Relaxed structures: amorphous Si71P17Ca12 oxide

A learned potential made each cell by melting and quenching, and DFT then relaxed it at 0 K.

A cell of the glass, with its volume free (Ca4O69P6Si25), relaxed in r2SCAN+rVV10:
104
Lattice="11.5065 0 0 0 11.5065 0 0 0 11.5065" pbc="T T T"
Si 1.132 3.699 0.459
O 0.419 5.132 0.606
O 9.147 11.331 0.678
O 2.739 0.879 1.015
O 0.06 2.628 1.054
Si 11.131 6.426 1.074
Si 0.765 8.979 1.159
Si 3.135 10.839 1.167
O 2.512 3.551 1.265
O 10.866 9.643 1.572
O 0.735 7.46 1.703
O 1.915 9.918 1.713
Ca 5.911 3.621 1.879
O 5.14 7.922 1.855
Si 10.033 10.943 1.97
Si 2.948 2.177 2.063
O 9.944 6.274 2.169
O 4.269 10.676 2.315
O 10.95 0.601 2.536
O 4.827 5.486 2.451
Si 0.114 2.065 2.57
O 4.397 2.297 2.61
P 5.21 6.844 2.891
O 1.645 1.954 3.092
O 9.101 10.469 3.222
O 10.745 3.034 3.53
O 6.718 6.874 3.471
O 7.189 4.424 3.619
Si 10.08 6.703 3.711
Si 4.037 10.576 3.912
O 10.12 8.324 3.963
O 11.476 6.062 4.19
O 4.384 7.185 4.211
P 7.308 5.679 4.395
O 2.897 9.424 4.367
O 3.672 0.497 4.538
O 8.824 6.125 4.544
P 9.547 9.673 4.484
O 5.216 9.726 4.726
Si 4.1 8.539 5.049
Si 10.367 2.911 5.099
O 10.824 10.388 5.064
O 8.789 2.988 5.337
O 8.4 9.555 5.375
O 10.91 1.478 5.608
O 1.958 5.248 5.738
Si 0.358 5.513 5.658
O 6.733 5.823 5.769
Si 2.941 1.048 5.865
O 2.638 2.64 5.871
O 11.113 4.094 5.932
Si 11.468 0.053 6.038
O 1.579 0.153 6.026
Si 7.984 2.379 6.63
O 6.489 3.059 6.641
Si 2.7 4.09 6.61
O 11.289 6.658 6.638
O 3.854 8.191 6.633
O 8.003 0.821 6.688
O 4.242 4.5 6.932
O 4.002 0.756 7.063
Ca 7.855 10.329 7.396
O 9.026 8.171 7.506
O 5.957 9.002 7.633
O 11.021 11.154 7.556
Si 5.499 3.783 7.667
Ca 7.141 6.941 7.67
Si 10.187 7.119 7.741
O 8.774 3.065 7.906
O 1.837 4.035 7.98
P 4.547 8.594 8.001
O 9.308 5.734 8.052
Si 4.611 1.123 8.509
O 0.747 1.744 8.508
O 3.673 9.772 8.548
O 6.344 4.831 8.64
O 4.884 2.688 8.687
O 5.956 0.219 8.786
Si 9.373 4.267 8.75
Si 0.223 0.273 8.889
O 11.169 7.638 8.931
Si 0.85 3.286 8.995
O 4.53 7.482 8.997
O 10.898 3.97 9.143
O 1.412 10.793 9.355
O 3.535 0.688 9.62
Si 2.976 10.691 9.715
O 8.103 11.379 9.758
O 10.653 0.388 10.086
O 8.381 4.43 10.068
P 6.954 5.096 10.127
O 7.086 6.607 10.112
O 9.744 9.447 10.306
P 6.56 11.419 10.252
O 1.501 3.368 10.446
Si 10.87 8.277 10.36
O 6.232 9.986 10.574
Si 9.427 11 10.625
O 0.732 8.861 11.035
Ca 5.491 7.992 11.127
O 6.287 0.99 11.205
O 6.158 4.51 11.223
O 3.409 10.151 11.193
O 10.358 7.083 11.32

A cell of the glass, with its volume free (Ca4O67P6Si24), relaxed in r2SCAN+rVV10:
101
Lattice="11.3818 0 0 0 11.3818 0 0 0 11.3818" pbc="T T T"
O 6.528 3.917 0.005
Si 0.809 7.775 0.045
Si 5.551 0.229 0.114
P 7.365 2.747 0.213
O 3.878 2.942 0.289
O 10.651 8.291 0.356
O 6.294 10.236 0.43
O 1.749 1.416 0.55
O 6.585 1.417 0.517
O 4.317 5.57 0.635
Si 0.756 5.075 0.684
O 5.343 7.83 0.689
Si 6.695 8.748 0.842
P 0.582 0.429 0.986
O 4.166 0.394 0.957
Si 3.234 1.723 1.135
O 1.052 6.598 1.164
O 8.351 2.846 1.418
O 10.78 1.207 1.452
P 4.718 6.706 1.587
O 0.61 4.023 1.881
Ca 2.9 9.38 1.993
O 1.131 10.917 2.09
O 7.353 8.622 2.314
O 5.957 6.201 2.36
O 3.589 7.195 2.386
O 3.217 2.024 2.714
Si 8.424 3.145 3.013
O 4.801 9.702 2.969
O 9.054 10.353 3.035
O 7.551 4.433 3.347
O 9.985 3.206 3.432
Si 0.144 3.762 3.396
P 8.171 9.245 3.47
Ca 10.536 0.516 3.582
O 7.864 1.846 3.814
Si 6.424 5.508 3.76
O 0.979 2.465 3.984
O 8.973 8.092 4.091
Si 2.538 1.996 4.173
O 0.397 5.1 4.223
O 5.626 0.444 4.286
O 5.071 4.816 4.296
Si 5.478 10.18 4.286
O 7.086 9.695 4.468
O 2.467 0.476 4.802
O 7.009 6.55 4.816
Si 6.724 1.425 4.905
O 3.401 2.968 5.123
O 9.453 5.718 5.167
O 0.191 10.917 5.338
Si 8.497 7.019 5.351
O 6.028 2.733 5.509
Si 4.777 3.756 5.466
Si 11.028 5.557 5.627
O 4.836 9.67 5.674
P 1.519 11.28 5.963
O 7.56 0.67 6.063
O 0.213 6.844 6.332
O 11.083 4.059 6.388
O 8.657 7.805 6.678
O 2.146 10.185 6.734
O 1.311 1.218 6.815
Ca 10.616 8.857 6.821
O 4.745 4.526 6.897
Si 5.023 10.015 7.245
O 9.182 10.599 7.191
P 7.821 11.136 7.292
O 4.621 0.239 7.381
O 6.7 10.121 7.464
O 2.665 3.388 7.765
Si 10.698 3.669 7.895
O 9.301 2.838 8.014
Si 1.769 2.094 8.112
Si 4.145 3.85 8.235
O 4.345 9.104 8.316
O 7.68 0.764 8.496
O 4.981 2.513 8.615
O 10.555 5.094 8.6
O 0.42 2.753 8.677
O 0.177 9.867 8.745
Si 4.367 1.024 8.754
Ca 2.258 8.968 8.867
O 2.736 1.146 9.04
Si 8.891 1.7 9.082
O 10.164 0.804 9.408
O 4.078 4.74 9.577
O 9.516 7.151 9.709
Si 10.715 6.077 9.817
Si 10.705 10.712 9.776
O 0.702 7.008 9.927
O 5.116 0.277 9.959
O 9.354 9.89 10.193
O 8.315 2.4 10.421
Si 9.337 8.378 10.753
Si 3.604 4.444 11.096
O 2.001 4.6 11.144
O 0.301 11.007 11.081
O 10.775 5.144 11.168
O 7.854 8.137 11.318
O 2.022 8.785 11.32
